Relaxed structures: R-3m Bi4Se3(0001) on P63/mmc C(0001)

1 cell of Bi4Se3(0001) on 3 of C(0001), with [11-20] along [1-100]; the film is strained by −0.5% and −0.5% in the plane and +1.1% along its normal. The learned potential PET-MAD placed the film on the substrate, for up to three pairs of terminations. DFT then relaxed up to 6 Å on each side of the interface, with the rest of the substrate held and the rest of the film rigid, and the same atoms of each slab alone.

The interface (Bi4C24Se3), relaxed in r2SCAN+rVV10:
31
Lattice="0 4.2539 0 -3.684 -2.1269 0 0 0 38.4" pbc="T T F"
C -1.247 -0.713 6.712
C -2.475 -0.005 6.712
C -0.019 -0.005 6.712
C -2.475 1.413 6.712
C -0.019 1.413 6.712
C -1.247 2.122 6.712
C -2.462 -1.42 10.215
C -2.462 -0.002 10.215
C -0.006 -0.002 10.215
C -1.234 0.707 10.215
C -1.234 2.125 10.215
C -0.006 2.834 10.215
C -3.676 -2.106 13.673
C -3.674 -0.69 13.674
C -1.218 -0.69 13.674
C -2.448 0.021 13.674
C -2.446 1.437 13.673
C -1.221 2.148 13.674
C -2.407 -0.01 17.102
C -3.637 0.7 17.102
C -1.181 0.7 17.103
C -3.634 2.117 17.101
C -1.179 2.116 17.102
C -2.41 2.827 17.102
Se -1.177 3.543 20.55
Bi -2.409 1.409 22.032
Se -3.632 -0.708 23.928
Bi -1.185 3.531 25.789
Se -2.412 1.406 27.301
Bi -3.645 -0.726 29.939
Bi -1.189 3.529 31.698

The strained slab of R-3m Bi4Se3(0001) alone (Bi4Se3), relaxed in r2SCAN+rVV10:
7
Lattice="0 4.2539 0 -3.684 -2.1269 0 0 0 25.6" pbc="T T F"
Se -1.18 3.548 7.216
Bi -2.412 1.414 8.699
Se -3.635 -0.702 10.593
Bi -1.186 3.541 12.453
Se -2.413 1.416 13.964
Bi -3.646 -0.716 16.603
Bi -1.19 3.539 18.362

The interface (Bi4C24Se3), relaxed in r2SCAN+rVV10:
31
Lattice="0 4.2539 0 -3.684 -2.1269 0 0 0 38.4" pbc="T T F"
C -1.247 -0.713 6.698
C -2.475 -0.005 6.698
C -0.019 -0.005 6.698
C -2.475 1.413 6.698
C -0.019 1.413 6.698
C -1.247 2.122 6.698
C -2.462 -1.42 10.201
C -2.462 -0.002 10.201
C -0.006 -0.002 10.201
C -1.234 0.707 10.201
C -1.234 2.125 10.201
C -0.006 2.834 10.201
C -1.318 -0.739 13.645
C -2.549 -0.029 13.645
C -0.093 -0.029 13.645
C -2.546 1.388 13.645
C -0.09 1.388 13.645
C -1.321 2.098 13.644
C -2.549 -0.065 17.042
C -1.323 0.646 17.042
C -1.321 2.062 17.041
C -2.552 2.772 17.042
C -0.095 2.772 17.042
C -0.093 4.189 17.042
Bi -1.32 3.486 20.616
Bi -2.549 1.359 22.346
Se -0.117 1.327 24.96
Bi -1.347 3.451 26.487
Se -2.572 1.328 28.32
Bi -0.112 1.333 30.224
Se -1.343 3.46 31.699

The strained slab of R-3m Bi4Se3(0001) alone (Bi4Se3), relaxed in r2SCAN+rVV10:
7
Lattice="0 4.2539 0 -3.684 -2.1269 0 0 0 25.6" pbc="T T F"
Bi -1.324 -0.75 7.27
Bi -2.553 1.375 8.992
Se -0.11 1.346 11.62
Bi -1.338 3.471 13.148
Se -2.564 1.348 14.981
Bi -0.104 1.354 16.885
Se -1.334 3.48 18.36
